Relaxed structures: P42/mnm TiO2(100) on P42/mnm MgF2(100)

1 cell of TiO2(100) on 1 of MgF2(100), with [001] along [001]; the film is strained by +2.3% and +0.0% in the plane and −1.3% along its normal. The learned potential PET-MAD placed the film on the substrate, for up to three pairs of terminations. DFT then relaxed up to 6 Å on each side of the interface, with the rest of the substrate held and the rest of the film rigid, and the same atoms of each slab alone.

The interface (16 F, 8 Mg, 16 O and 8 Ti atoms), relaxed in r2SCAN+rVV10:
48
Lattice="3.0267 0 0 0 4.5863 0 0 0 50.4" pbc="T T F"
F 3.026 1.638 7.095
Mg 1.513 2.237 8.077
F 3.026 3.308 8.924
F 1.513 0.953 9.537
Mg 3.026 0.003 10.415
F 1.513 3.659 11.304
F 0 1.375 11.824
Mg 1.513 2.293 12.725
F 0 3.198 13.63
F 1.513 0.905 14.113
Mg 0 0 15.018
F 1.513 3.682 15.923
F 0 1.388 16.407
Mg 1.513 2.293 17.311
F 0 3.198 18.216
F 1.513 0.905 18.7
Mg 0 0 19.605
F 1.513 3.682 20.52
F 0 1.393 20.994
Mg 1.514 2.289 21.916
F 0.001 3.183 22.839
F 1.514 0.872 23.283
Mg 0.001 0.006 24.223
F 1.514 3.659 25.137
O 0.001 1.441 25.658
Ti 1.517 2.145 26.561
O 0 3.192 27.424
O 1.514 0.861 27.914
Ti 3.024 4.474 28.804
O 1.513 3.659 29.704
O 0 1.362 30.165
Ti 1.514 2.206 31.07
O 0 3.074 31.978
O 1.513 0.778 32.422
Ti 0.001 4.499 33.333
O 1.515 3.632 34.242
O 0.002 1.341 34.686
Ti 1.514 2.206 35.597
O 0 3.074 36.506
O 1.513 0.778 36.949
Ti 0.001 4.499 37.86
O 1.515 3.684 38.77
O 0.001 1.381 39.24
Ti 1.504 2.164 40.134
O 0.001 3.189 41.022
O 1.52 1.011 41.565
Ti 3.025 4.399 42.37
O 1.512 3.919 43.319

The strained slab of P42/mnm TiO2(100) alone (16 O and 8 Ti atoms), relaxed in r2SCAN+rVV10:
24
Lattice="3.0267 0 0 0 4.5863 0 0 0 30.72" pbc="T T F"
O 0.005 1.611 6.508
Ti 1.518 2.096 7.454
O 0.005 3.279 8.269
O 1.518 0.883 8.809
Ti 0.001 4.45 9.69
O 1.517 3.652 10.586
O 0.004 1.364 11.06
Ti 1.519 2.193 11.966
O 0.005 3.061 12.874
O 1.517 0.766 13.318
Ti 0.005 4.487 14.229
O 1.519 3.62 15.138
O 0.006 1.329 15.581
Ti 1.519 2.193 16.493
O 0.005 3.061 17.401
O 1.517 0.766 17.845
Ti 0.005 4.487 18.756
O 1.52 3.672 19.666
O 0.005 1.368 20.135
Ti 1.509 2.152 21.03
O 0.006 3.177 21.918
O 1.524 0.998 22.46
Ti 0.002 4.387 23.266
O 1.517 3.907 24.215
